Relaxed point defects in LiNbO2 (P63/mmc)

Each is one defect in a periodic cell, named by the atoms that it adds and removes. Nearby atoms may have rearranged, and its site needn't be the most stable one. Unless it was free, the lattice is the bulk crystal's, which may come from another functional.

One interstitial O atom (Li24Nb24O49, charge -1, atomic moments summing to 0.8 μB), loosely relaxed in r2SCAN+rVV10:
97
Lattice="8.6912 5.0178 0 0 10.0357 0 0 0 10.3799" pbc="T T T"
Li 0.008 5.023 0.03
Li 5.779 5.019 0.034
Li 1.437 7.529 0.032
Li 4.352 7.537 0.031
Li 7.24 7.515 0.031
Li 7.237 12.532 0.034
O 2.887 1.671 0.558
O 0.001 3.343 1.273
O 5.789 3.343 1.275
O 2.895 3.726 1.347
O 7.192 5.85 1.293
O 1.426 5.896 1.292
O 4.363 5.899 1.295
O 5.819 8.328 1.289
O 2.893 8.366 1.272
O 1.112 10.676 1.349
O 4.674 10.684 1.346
O 7.287 10.866 1.291
O 8.661 13.34 1.295
Nb 2.891 1.672 2.384
Nb 1.446 4.23 2.637
Nb 4.343 4.228 2.638
Nb 2.893 6.715 2.635
Nb 5.794 6.697 2.644
Nb 8.648 6.667 2.638
Nb 1.408 9.173 2.639
Nb 4.384 9.174 2.636
Nb 7.262 9.187 2.634
Nb 5.838 11.683 2.638
Nb 8.689 11.703 2.646
Nb 7.222 14.204 2.635
O 1.442 0.834 3.912
O 2.893 3.348 3.912
O 4.345 10.87 3.908
O 0.007 3.339 3.973
O 5.782 3.34 3.974
O 7.221 5.845 3.995
O 1.446 5.873 3.997
O 4.345 5.877 3.993
O 2.895 8.373 3.974
O 5.809 8.355 3.997
O 7.259 10.86 3.998
O 8.672 13.367 3.995
Li 1.475 2.492 5.117
Li 4.316 2.493 5.115
Li 2.896 10.068 5.116
Li 0.002 5.014 5.203
Li 2.896 5.039 5.184
Li 5.791 5.016 5.202
Li 8.67 5.007 5.186
Li 1.449 7.529 5.204
Li 4.345 7.531 5.201
Li 7.246 7.525 5.202
Li 5.812 10.025 5.185
Li 7.239 12.542 5.202
O 2.898 1.673 6.317
O 1.438 4.207 6.406
O 4.359 4.208 6.405
O 0.002 6.69 6.448
O 2.9 6.696 6.442
O 5.796 6.69 6.446
O 8.662 6.686 6.409
O 1.431 9.175 6.407
O 4.364 9.175 6.406
O 7.249 9.195 6.44
O 5.825 11.706 6.407
O 7.238 14.213 6.44
Nb 2.9 3.353 7.69
Nb 1.445 10.867 7.692
Nb 4.35 10.87 7.689
Nb 0.008 3.343 7.764
Nb 5.787 3.345 7.764
Nb 7.236 5.848 7.784
Nb 1.451 5.854 7.783
Nb 4.348 5.854 7.783
Nb 2.895 8.374 7.763
Nb 5.797 8.362 7.783
Nb 7.243 10.869 7.783
Nb 8.686 13.382 7.784
O 2.901 11.709 8.814
O 0.023 1.666 9.096
O 1.467 4.163 9.097
O 4.332 4.165 9.098
O 0.002 6.688 9.14
O 2.9 6.7 9.128
O 5.796 6.691 9.141
O 1.455 9.22 9.098
O 4.34 9.221 9.096
O 7.253 9.193 9.129
O 5.773 11.703 9.096
O 7.235 14.21 9.131
Li 1.376 2.55 10.353
Li 8.644 4.994 10.376
Li 2.898 5.064 10.374
Li 2.874 9.959 10.353
Li 5.829 10.011 10.371
Li 4.403 12.57 10.351

Li in place of one Nb atom (Li25Nb23O48, charge +2), loosely relaxed in r2SCAN+rVV10:
96
Lattice="8.6912 5.0178 0 0 10.0357 0 0 0 10.3799" pbc="T T T"
Li 0.002 0.052 0.018
Li 1.403 2.478 0.021
Li 7.29 7.499 0.017
O 2.816 3.299 1.29
O 5.764 3.34 1.269
O 0.006 3.401 1.296
O 4.326 5.84 1.269
O 7.198 5.822 1.296
O 1.436 5.882 1.268
O 5.865 8.321 1.279
O 2.92 8.361 1.267
O 1.502 10.842 1.294
O 4.359 10.85 1.267
O 7.245 10.894 1.268
O 8.689 13.472 1.288
Li 8.675 6.696 2.491
Nb 1.39 4.243 2.589
Nb 4.291 4.154 2.589
Nb 7.161 4.202 2.589
Nb 5.776 6.622 2.589
Nb 2.896 6.695 2.589
Nb 1.526 9.217 2.59
Nb 4.397 9.166 2.589
Nb 7.291 9.249 2.589
Nb 2.921 11.629 2.591
Nb 5.792 11.705 2.589
Nb 8.685 11.769 2.589
O 2.818 3.3 3.89
O 5.763 3.339 3.909
O 0.004 3.403 3.878
O 4.328 5.841 3.907
O 7.197 5.823 3.876
O 1.436 5.883 3.91
O 5.867 8.32 3.898
O 2.922 8.359 3.911
O 1.512 10.835 3.89
O 4.361 10.848 3.911
O 7.245 10.892 3.908
O 8.69 13.47 3.891
Li 0.005 0.072 5.139
Li 1.389 2.473 5.14
Li 7.307 7.491 5.14
Li 4.33 2.502 5.232
Li 0.001 5.001 5.222
Li 2.883 5.008 5.231
Li 5.809 5.025 5.222
Li 1.444 7.544 5.231
Li 4.369 7.52 5.229
Li 2.883 10.043 5.221
Li 5.811 10.017 5.229
Li 7.245 12.563 5.23
O 0.001 1.672 6.43
O 1.447 4.182 6.436
O 4.341 4.179 6.431
O 7.24 4.182 6.436
O 0 6.695 6.431
O 2.9 6.689 6.435
O 5.795 6.685 6.436
O 1.453 9.199 6.436
O 4.355 9.194 6.433
O 7.247 9.201 6.437
O 2.9 11.705 6.436
O 5.796 11.706 6.435
Nb 0.001 3.344 7.778
Nb 2.892 3.342 7.777
Nb 5.793 3.344 7.778
Nb 4.346 5.85 7.78
Nb 1.449 5.855 7.778
Nb 7.243 5.853 7.778
Nb -0.001 8.369 7.777
Nb 2.901 8.362 7.779
Nb 5.802 8.357 7.779
Nb 1.45 10.87 7.777
Nb 4.348 10.868 7.779
Nb 7.246 10.874 7.78
O 0.002 1.671 9.124
O 1.449 4.182 9.12
O 4.341 4.176 9.126
O 7.242 4.181 9.12
O 0.002 6.697 9.125
O 2.897 6.69 9.123
O 5.797 6.686 9.123
O 1.452 9.2 9.12
O 4.352 9.195 9.125
O 7.248 9.198 9.122
O 2.898 11.705 9.12
O 5.795 11.708 9.124
Li 4.332 2.502 10.326
Li 0.002 4.998 10.337
Li 2.887 5.012 10.326
Li 5.812 5.026 10.337
Li 1.446 7.542 10.326
Li 4.369 7.52 10.33
Li 2.884 10.043 10.337
Li 5.81 10.017 10.33
Li 7.244 12.556 10.327

Li in place of one Nb atom (Li25Nb23O48, charge -2), loosely relaxed in r2SCAN+rVV10:
96
Lattice="8.6912 5.0178 0 0 10.0357 0 0 0 10.3799" pbc="T T T"
Li 4.331 2.506 0.019
Li 2.891 5.004 0.019
Li 5.822 5.035 0.037
Li 1.444 7.54 0.018
Li 4.36 7.522 0.018
Li 5.806 10.026 0.018
Li 8.689 10.003 0.035
Li 2.871 10.051 0.036
Li 7.252 12.556 0.018
Li 1.385 2.476 0.118
Li 8.687 5.088 0.117
Li 7.304 7.49 0.118
O 2.894 3.344 1.228
O 4.334 5.848 1.232
O 1.452 5.859 1.242
O -0.001 8.365 1.228
O 2.9 8.356 1.234
O 5.797 8.361 1.234
O 4.352 10.874 1.238
O 7.243 10.882 1.23
O 5.789 13.373 1.24
O 7.198 5.831 1.257
O 8.687 8.412 1.256
O 1.488 10.847 1.258
Li 8.681 6.69 2.536
Nb 2.86 1.661 2.586
Nb 1.423 4.159 2.586
Nb 4.337 4.174 2.588
Nb 7.246 4.208 2.587
Nb 0.002 6.702 2.589
Nb 2.895 6.692 2.589
Nb 5.817 6.679 2.59
Nb 1.442 9.232 2.589
Nb 4.35 9.197 2.589
Nb 7.264 9.183 2.591
Nb 5.797 11.705 2.589
O 2.893 3.343 3.948
O 4.333 5.848 3.944
O 7.196 5.829 3.92
O 1.453 5.858 3.935
O 2.901 8.355 3.941
O 5.797 8.361 3.941
O 8.689 8.415 3.921
O 1.492 10.845 3.919
O 4.352 10.874 3.938
O 7.243 10.884 3.945
O 5.789 13.372 3.936
O 8.69 13.384 3.947
Li 1.367 2.464 5.039
Li 8.688 5.108 5.038
Li 7.324 7.479 5.035
Li 5.819 5.034 5.141
Li 2.873 10.048 5.141
Li 8.689 10.003 5.142
Li 4.328 2.505 5.158
Li 2.888 5.001 5.159
Li 1.444 7.542 5.159
Li 4.364 7.521 5.159
Li 5.809 10.023 5.159
Li 7.251 12.558 5.159
O 0.002 1.672 6.432
O 1.451 4.185 6.441
O 4.347 4.18 6.437
O 0.003 6.692 6.438
O 2.9 6.689 6.44
O 5.792 6.688 6.44
O 1.456 9.196 6.441
O 4.351 9.197 6.437
O 7.244 9.203 6.44
O 2.904 11.704 6.441
O 5.796 11.708 6.44
O 7.241 14.214 6.44
Nb 2.896 3.343 7.778
Nb 5.794 3.348 7.779
Nb 1.449 5.854 7.78
Nb 4.349 5.851 7.779
Nb 7.241 5.854 7.776
Nb 0.001 8.369 7.777
Nb 2.9 8.365 7.779
Nb 5.8 8.359 7.777
Nb 8.689 8.363 7.776
Nb 1.45 10.87 7.776
Nb 4.346 10.868 7.78
Nb 7.244 10.871 7.779
O 0.002 1.671 9.118
O 1.45 4.181 9.115
O 4.347 4.179 9.121
O 0.003 6.692 9.12
O 2.901 6.689 9.12
O 5.796 6.688 9.117
O 1.453 9.198 9.116
O 4.352 9.197 9.121
O 7.245 9.2 9.117
O 2.9 11.705 9.115
O 5.797 11.708 9.12
O 7.243 14.216 9.116

Li in place of one Nb atom (Li25Nb23O48, charge -4), relaxed in r2SCAN+rVV10:
96
Lattice="8.6912 5.0178 0 0 10.0357 0 0 0 10.3799" pbc="T T T"
Li 4.33 2.506 0.053
Li 2.887 5.007 0.053
Li 5.832 5.041 0.073
Li 1.442 7.54 0.053
Li 4.359 7.524 0.053
Li 5.802 10.023 0.054
Li 8.688 9.991 0.074
Li 2.859 10.057 0.075
Li 7.247 12.558 0.053
Li 0.001 0.093 0.164
Li 1.367 2.459 0.166
Li 7.324 7.479 0.162
O 5.785 3.339 1.213
O 0 3.369 1.212
O 2.914 3.355 1.217
O 7.222 5.842 1.213
O 1.448 5.863 1.212
O 4.336 5.852 1.213
O 2.904 8.355 1.21
O 5.775 8.373 1.219
O 1.471 10.858 1.212
O 4.354 10.868 1.21
O 7.239 10.88 1.213
O 8.69 13.36 1.218
Li 0.002 1.669 2.436
Nb 2.859 1.677 2.59
Nb 1.434 4.144 2.591
Nb 4.353 4.187 2.589
Nb 7.266 4.213 2.591
Nb 2.897 6.69 2.589
Nb 5.836 6.695 2.591
Nb 1.425 9.229 2.59
Nb 4.335 9.205 2.589
Nb 7.258 9.16 2.59
Nb 5.793 11.707 2.589
Nb 8.689 11.697 2.589
O 2.912 3.354 3.961
O 7.204 5.832 3.969
O 1.449 5.867 3.966
O 4.332 5.851 3.965
O 2.906 8.353 3.968
O 5.777 8.372 3.96
O 8.69 8.407 3.969
O 1.489 10.847 3.97
O 4.358 10.867 3.968
O 7.237 10.884 3.966
O 5.782 13.372 3.966
O 8.69 13.362 3.961
Li 0.002 0.123 4.98
Li 1.341 2.446 4.98
Li 7.35 7.465 4.983
Li 4.325 2.501 5.127
Li 2.88 5.004 5.127
Li 5.823 5.036 5.109
Li 1.444 7.546 5.127
Li 4.365 7.52 5.127
Li 5.809 10.021 5.126
Li 8.689 10.001 5.109
Li 2.869 10.05 5.107
Li 7.245 12.564 5.127
O 0.003 1.672 6.443
O 1.452 4.189 6.448
O 4.344 4.179 6.444
O 0.002 6.694 6.443
O 2.899 6.689 6.444
O 5.789 6.686 6.448
O 1.457 9.194 6.448
O 4.352 9.196 6.444
O 7.244 9.206 6.448
O 2.907 11.704 6.448
O 5.796 11.708 6.444
O 7.238 14.211 6.448
Nb 1.449 0.836 7.776
Nb 0.001 3.345 7.777
Nb 2.893 3.342 7.779
Nb 5.792 3.344 7.781
Nb 1.447 5.857 7.781
Nb 4.344 5.852 7.78
Nb 7.244 5.853 7.777
Nb 0.001 8.368 7.779
Nb 2.901 8.362 7.781
Nb 5.799 8.36 7.779
Nb 4.348 10.869 7.781
Nb 7.244 10.874 7.78
O 0.002 1.672 9.106
O 1.451 4.184 9.112
O 4.344 4.178 9.117
O 0.002 6.694 9.117
O 2.9 6.689 9.119
O 5.794 6.687 9.112
O 1.454 9.197 9.112
O 4.353 9.195 9.117
O 7.246 9.201 9.112
O 2.903 11.705 9.112
O 5.797 11.707 9.119
O 7.242 14.215 9.112

Li in place of one Nb atom (Li25Nb23O48, charge +1, atomic moments summing to 0.8 μB), loosely relaxed in r2SCAN+rVV10:
96
Lattice="8.6912 5.0178 0 0 10.0357 0 0 0 10.3799" pbc="T T T"
Li 1.397 2.48 0.046
Li 8.688 5.075 0.042
Li 7.293 7.496 0.038
O 2.853 3.328 1.263
O 5.78 3.341 1.264
O 4.33 5.843 1.269
O 7.188 5.838 1.291
O 1.443 5.866 1.263
O 5.864 8.321 1.281
O 2.92 8.358 1.263
O 8.672 8.418 1.289
O 1.486 10.843 1.288
O 4.357 10.856 1.262
O 7.246 10.892 1.269
O 8.682 13.438 1.27
Li 0.019 1.665 2.515
Nb 1.419 4.2 2.589
Nb 4.306 4.154 2.589
Nb 7.194 4.194 2.589
Nb 5.777 6.613 2.589
Nb 0.007 6.741 2.588
Nb 2.888 6.688 2.588
Nb 1.512 9.228 2.589
Nb 4.396 9.173 2.588
Nb 7.304 9.252 2.589
Nb 2.894 11.658 2.589
Nb 5.786 11.709 2.588
O 2.853 3.328 3.914
O 5.779 3.339 3.913
O 4.33 5.843 3.907
O 7.183 5.836 3.885
O 1.444 5.867 3.914
O 5.864 8.32 3.897
O 2.921 8.356 3.914
O 8.67 8.423 3.888
O 1.489 10.841 3.887
O 4.358 10.855 3.915
O 7.245 10.892 3.906
O 8.682 13.437 3.908
Li 1.386 2.477 5.117
Li 8.688 5.089 5.119
Li 7.304 7.491 5.125
Li 4.33 2.503 5.209
Li 0.002 4.996 5.2
Li 2.884 5.006 5.212
Li 5.814 5.026 5.201
Li 1.443 7.543 5.207
Li 4.367 7.524 5.208
Li 2.877 10.046 5.193
Li 5.806 10.018 5.207
Li 7.248 12.563 5.21
O 0 1.672 6.431
O 1.447 4.182 6.435
O 4.343 4.18 6.43
O 7.24 4.182 6.435
O 0 6.693 6.428
O 2.898 6.69 6.43
O 5.793 6.687 6.436
O 1.451 9.199 6.434
O 4.351 9.196 6.429
O 7.244 9.202 6.436
O 2.898 11.705 6.433
O 5.795 11.706 6.43
Nb 1.451 0.837 7.777
Nb 0 3.343 7.777
Nb 2.892 3.34 7.778
Nb 1.447 5.856 7.778
Nb 4.343 5.853 7.779
Nb 7.243 5.855 7.777
Nb 0 8.365 7.777
Nb 2.9 8.363 7.778
Nb 5.797 8.359 7.778
Nb 4.345 10.87 7.778
Nb 7.244 10.876 7.779
Nb 5.793 13.379 7.778
O 0.001 1.671 9.122
O 1.448 4.182 9.12
O 4.343 4.178 9.126
O 7.242 4.182 9.121
O 0.001 6.694 9.128
O 2.897 6.69 9.127
O 5.795 6.687 9.122
O 1.45 9.2 9.121
O 4.35 9.197 9.128
O 7.245 9.2 9.121
O 2.897 11.705 9.122
O 5.795 11.707 9.127
Li 4.333 2.504 10.347
Li 2.887 5.009 10.345
Li 1.444 7.541 10.349
Li 7.247 12.558 10.346
Li 0.003 4.992 10.358
Li 5.817 5.028 10.358
Li 4.367 7.525 10.35
Li 2.879 10.045 10.362
Li 5.806 10.018 10.351

Li in place of one Nb atom (Li25Nb23O48, charge -1, atomic moments summing to 0.9 μB), loosely relaxed in r2SCAN+rVV10:
96
Lattice="8.6912 5.0178 0 0 10.0357 0 0 0 10.3799" pbc="T T T"
Li 4.329 2.504 -0.001
Li 2.891 5.005 0
Li 5.818 5.033 0.013
Li 2.873 10.049 0.012
Li 8.689 10.008 0.012
Li 7.25 12.556 0
Li 0.001 0.071 0.088
Li 1.387 2.472 0.088
Li 7.305 7.49 0.086
O 2.877 3.332 1.246
O 5.782 3.341 1.247
O 4.336 5.849 1.244
O 1.446 5.866 1.248
O 0 8.387 1.246
O 2.905 8.361 1.246
O 5.813 8.351 1.244
O 4.35 10.865 1.247
O 7.242 10.881 1.243
O 0 3.392 1.264
O 7.202 5.83 1.264
O 1.496 10.844 1.253
Nb 1.415 4.185 2.588
Nb 4.327 4.172 2.588
Nb 7.222 4.208 2.588
Nb 2.9 6.693 2.588
Nb 5.804 6.666 2.588
Li 8.665 6.704 2.552
Nb 1.465 9.227 2.588
Nb 4.365 9.187 2.588
Nb 7.268 9.202 2.588
Nb 2.881 11.679 2.588
Nb 5.793 11.705 2.588
Nb 8.689 11.728 2.588
O 2.877 3.331 3.93
O 5.782 3.34 3.928
O 0 3.393 3.911
O 4.337 5.848 3.931
O 7.201 5.829 3.911
O 1.446 5.866 3.928
O 0.001 8.387 3.929
O 2.905 8.361 3.929
O 5.813 8.351 3.932
O 1.5 10.841 3.925
O 4.351 10.864 3.929
O 7.242 10.881 3.932
Li 0.001 0.079 5.078
Li 1.38 2.467 5.078
Li 7.314 7.484 5.079
Li 4.328 2.503 5.177
Li 2.889 5.003 5.176
Li 5.817 5.032 5.163
Li 1.444 7.544 5.177
Li 4.366 7.521 5.178
Li 2.875 10.047 5.165
Li 5.809 10.02 5.177
Li 8.689 10.008 5.164
Li 7.25 12.558 5.175
O 0.002 1.672 6.432
O 1.451 4.184 6.437
O 4.345 4.178 6.431
O 0.002 6.692 6.432
O 2.899 6.689 6.433
O 5.793 6.686 6.437
O 1.453 9.197 6.437
O 4.35 9.197 6.433
O 7.246 9.202 6.437
O 2.901 11.705 6.438
O 5.796 11.706 6.433
O 7.241 14.214 6.437
Nb 1.448 0.835 7.777
Nb 0.001 3.344 7.777
Nb 2.895 3.342 7.777
Nb 5.792 3.343 7.778
Nb 1.448 5.855 7.778
Nb 4.344 5.851 7.778
Nb 7.245 5.853 7.777
Nb 0.002 8.366 7.777
Nb 2.898 8.362 7.778
Nb 5.799 8.361 7.777
Nb 4.347 10.871 7.778
Nb 7.244 10.873 7.778
O 0.003 1.671 9.12
O 1.451 4.183 9.118
O 4.345 4.178 9.124
O 0.002 6.692 9.124
O 2.899 6.69 9.123
O 5.795 6.687 9.118
O 1.452 9.198 9.118
O 4.35 9.196 9.123
O 7.246 9.2 9.118
O 2.9 11.705 9.118
O 5.796 11.706 9.124
O 7.243 14.215 9.118
Li 1.444 7.543 10.379
Li 4.364 7.522 10.378
Li 5.807 10.021 10.378

Li in place of one Nb atom (Li25Nb23O48, charge -3, atomic moments summing to 0.9 μB), relaxed in r2SCAN+rVV10:
96
Lattice="8.6912 5.0178 0 0 10.0357 0 0 0 10.3799" pbc="T T T"
Li 4.331 2.507 0.036
Li 2.888 5.005 0.035
Li 1.442 7.54 0.036
Li 4.36 7.524 0.035
Li 5.803 10.023 0.036
Li 7.249 12.558 0.035
Li 1.372 2.465 0.144
Li 5.827 5.038 0.054
Li 8.69 5.105 0.143
Li 7.318 7.482 0.142
Li 8.689 9.996 0.054
Li 2.863 10.054 0.055
O 2.905 3.35 1.223
O 7.212 5.838 1.236
O 1.451 5.861 1.227
O 4.336 5.85 1.221
O 2.902 8.356 1.222
O 5.785 8.367 1.225
O 8.689 8.398 1.236
O 1.478 10.854 1.235
O 4.353 10.871 1.224
O 7.24 10.881 1.221
O 5.788 13.374 1.226
O 8.69 13.37 1.223
Li 8.69 6.689 2.484
Nb 2.862 1.67 2.589
Nb 1.432 4.153 2.59
Nb 4.348 4.182 2.589
Nb 7.257 4.209 2.589
Nb 0 6.687 2.589
Nb 2.899 6.692 2.588
Nb 5.823 6.687 2.589
Nb 1.433 9.229 2.59
Nb 4.342 9.201 2.589
Nb 7.26 9.174 2.59
Nb 5.795 11.706 2.588
O 7.202 5.832 3.944
O 8.689 8.409 3.944
O 1.489 10.848 3.944
O 2.905 3.35 3.954
O 4.334 5.85 3.955
O 1.452 5.863 3.951
O 2.903 8.355 3.955
O 5.786 8.367 3.952
O 4.355 10.87 3.953
O 7.24 10.883 3.956
O 5.787 13.373 3.952
O 8.69 13.371 3.954
Li -0.001 0.107 5.012
Li 1.355 2.455 5.012
Li 7.336 7.472 5.014
Li 4.327 2.503 5.143
Li 2.884 5.003 5.143
Li 5.823 5.035 5.125
Li 1.444 7.544 5.142
Li 4.364 7.521 5.143
Li 5.808 10.021 5.142
Li 8.69 10.001 5.125
Li 2.869 10.05 5.124
Li 7.248 12.562 5.143
O 0.003 1.672 6.438
O 1.451 4.187 6.445
O 4.345 4.179 6.44
O 0.002 6.692 6.44
O 2.899 6.689 6.441
O 5.791 6.686 6.445
O 1.456 9.195 6.445
O 4.35 9.197 6.44
O 7.244 9.204 6.444
O 2.905 11.703 6.445
O 5.797 11.707 6.441
O 7.239 14.212 6.445
Nb 0 3.345 7.777
Nb 2.894 3.341 7.778
Nb 5.791 3.343 7.779
Nb 1.448 5.857 7.779
Nb 4.344 5.852 7.779
Nb 7.244 5.854 7.777
Nb 0.003 8.368 7.778
Nb 2.899 8.362 7.779
Nb 5.799 8.361 7.778
Nb 1.449 10.87 7.777
Nb 4.348 10.869 7.78
Nb 7.244 10.873 7.779
O 0.003 1.672 9.113
O 1.45 4.184 9.113
O 4.345 4.179 9.118
O 0.002 6.693 9.118
O 2.899 6.689 9.119
O 5.794 6.687 9.113
O 1.454 9.197 9.113
O 4.351 9.196 9.118
O 7.246 9.201 9.113
O 2.902 11.704 9.113
O 5.797 11.707 9.119
O 7.242 14.215 9.113

Li in place of one O atom (Li25Nb24O47, charge -1), loosely relaxed in r2SCAN+rVV10:
96
Lattice="8.6912 5.0178 0 0 10.0357 0 0 0 10.3799" pbc="T T T"
O 7.231 5.851 1.247
O 8.687 8.372 1.248
O 1.452 10.869 1.249
O 2.897 3.348 1.263
O 5.792 3.345 1.264
O 1.446 5.853 1.263
O 4.343 5.86 1.262
O 2.886 8.367 1.263
O 5.784 8.368 1.262
O 4.335 10.877 1.262
O 7.235 10.868 1.262
O 8.687 13.377 1.263
Nb 2.891 1.676 2.599
Nb 1.448 4.181 2.597
Nb 4.351 4.189 2.592
Nb 7.242 4.183 2.596
Nb 2.895 6.69 2.594
Nb 5.792 6.693 2.595
Nb 8.687 6.69 2.552
Nb 1.44 9.202 2.599
Nb 4.332 9.207 2.591
Nb 7.237 9.198 2.596
Nb 5.79 11.706 2.594
Nb 8.688 11.697 2.592
O 5.795 3.345 3.935
O 2.922 3.365 3.924
O 1.447 5.852 3.936
O 4.346 5.862 3.935
O 2.887 8.365 3.936
O 5.76 8.38 3.926
O 4.338 10.877 3.937
O 7.235 10.866 3.935
O 8.684 13.347 3.924
O 1.401 0.862 3.959
O 7.28 5.881 3.96
O 8.685 8.315 3.958
Li 0.018 1.67 5.145
Li 0.007 5.007 5.234
Li 5.811 5.02 5.241
Li 2.95 5.091 5.233
Li 1.473 7.466 5.232
Li 4.272 7.532 5.23
Li 2.889 10.041 5.22
Li 5.756 10.092 5.229
Li 7.205 12.463 5.235
Li 4.416 12.555 5.232
Li 1.856 2.782 5.312
Li 6.839 7.751 5.279
Li 8.649 14.571 5.304
O 1.513 4.247 6.418
O 4.356 4.186 6.44
O 0.001 6.689 6.438
O 2.908 6.702 6.436
O 5.784 6.666 6.426
O 1.448 9.183 6.405
O 4.364 9.187 6.437
O 7.263 9.213 6.417
O 2.936 11.729 6.405
O 5.795 11.693 6.436
O 7.214 14.146 6.427
Nb 1.407 0.885 7.692
Nb 0.08 3.355 7.767
Nb 2.914 3.37 7.816
Nb 7.257 5.794 7.797
Nb 1.463 5.875 7.804
Nb 4.36 5.859 7.807
Nb 5.836 8.333 7.802
Nb 2.894 8.376 7.791
Nb 4.341 10.866 7.79
Nb 7.249 10.853 7.802
Nb 5.786 13.357 7.809
Nb 8.673 13.371 7.817
O 0.023 1.67 9.11
O 2.901 1.679 9.145
O 1.439 9.189 9.149
O 4.342 9.2 9.138
O 1.473 4.214 9.176
O 4.357 4.197 9.175
O 2.902 6.71 9.156
O 5.779 6.715 9.17
O 7.217 9.191 9.16
O 5.784 11.687 9.156
O 8.681 11.69 9.168
O 7.226 14.173 9.185
Li 1.457 2.502 10.321
Li 5.806 5.031 10.342
Li 4.348 7.537 10.35
Li 7.247 7.53 10.313
Li 0.017 10.03 10.32
Li 2.864 10.05 10.317
Li 5.789 10.022 10.347
Li 8.683 10.013 10.336
Li 4.333 2.503 10.356
Li 2.896 5.027 10.362
Li 1.442 7.539 10.352
Li 7.237 12.535 10.361

Nb in place of one Li atom (Li23Nb25O48, charge +2, atomic moments summing to 1.8 μB), loosely relaxed in r2SCAN+rVV10:
96
Lattice="8.6912 5.0178 0 0 10.0357 0 0 0 10.3799" pbc="T T T"
Li 1.522 2.632 0.004
Li 7.167 7.661 0.002
Nb 0 10.031 0
Li 3.042 10.029 -0.001
O 7.187 5.868 1.228
O 8.681 13.32 1.23
O 0 3.333 1.257
O 2.908 3.348 1.263
O 1.448 5.841 1.259
O 4.338 5.853 1.259
O 2.891 8.361 1.259
O 5.787 8.36 1.26
O 1.527 10.911 1.254
O 4.358 10.873 1.265
O 7.244 10.857 1.259
O 5.798 13.379 1.26
Nb 0.007 1.677 2.611
Nb 1.451 4.177 2.603
Nb 4.348 4.181 2.603
Nb 0.003 6.67 2.605
Nb 2.9 6.682 2.602
Nb 5.783 6.694 2.605
Nb 1.462 9.196 2.611
Nb 4.35 9.194 2.603
Nb 7.244 9.194 2.603
Nb 2.918 11.715 2.613
Nb 5.801 11.702 2.603
Nb 7.233 14.208 2.62
O 0 3.338 3.943
O 2.902 3.345 3.942
O 1.446 5.848 3.94
O 4.345 5.852 3.941
O 7.241 5.852 3.94
O 0.001 8.357 3.938
O 2.895 8.359 3.941
O 5.792 8.356 3.941
O 1.452 10.871 3.942
O 4.352 10.869 3.941
O 7.245 10.866 3.94
O 5.792 13.375 3.943
Li 1.449 2.509 5.185
Li 0.001 5.011 5.188
Li 2.895 5.015 5.187
Li 5.787 5.016 5.188
Li 1.445 7.52 5.189
Li 4.344 7.523 5.187
Li 7.243 7.521 5.188
Li -0.001 10.029 5.189
Li 2.904 10.03 5.185
Li 5.797 10.028 5.188
Li 4.347 12.539 5.187
Li 7.247 12.532 5.19
O 1.446 4.176 6.437
O 4.339 4.173 6.434
O 0 6.686 6.432
O 2.9 6.685 6.435
O 5.797 6.683 6.435
O 8.69 6.685 6.438
O 1.449 9.19 6.436
O 4.346 9.189 6.436
O 7.246 9.193 6.435
O 2.899 11.702 6.433
O 5.789 11.696 6.433
O 7.24 14.207 6.435
Nb 2.893 3.34 7.772
Nb 1.447 5.849 7.773
Nb 4.341 5.845 7.772
Nb 7.23 5.847 7.766
Nb 2.906 8.348 7.771
Nb 5.794 8.359 7.773
Nb 8.686 8.372 7.771
Nb 1.458 10.868 7.756
Nb 4.344 10.861 7.772
Nb 7.24 10.863 7.773
Nb 5.771 13.362 7.761
Nb 8.687 13.364 7.766
O 0.012 1.723 9.147
O 1.448 4.184 9.116
O 4.334 4.169 9.112
O 0 6.691 9.119
O 2.905 6.681 9.116
O 5.799 6.681 9.116
O 4.353 9.189 9.117
O 7.244 9.201 9.118
O 2.894 11.699 9.115
O 5.784 11.694 9.112
O 7.162 14.167 9.123
O 1.507 9.175 9.15
Li 0 5.015 10.378
Li 2.901 5.007 10.377
Li 5.651 4.997 10.37
Li 1.53 7.379 10.377
Li 4.349 7.517 10.378
Li 5.79 10.03 10.378
Li 7.16 12.41 10.372
Li 4.342 12.536 10.377
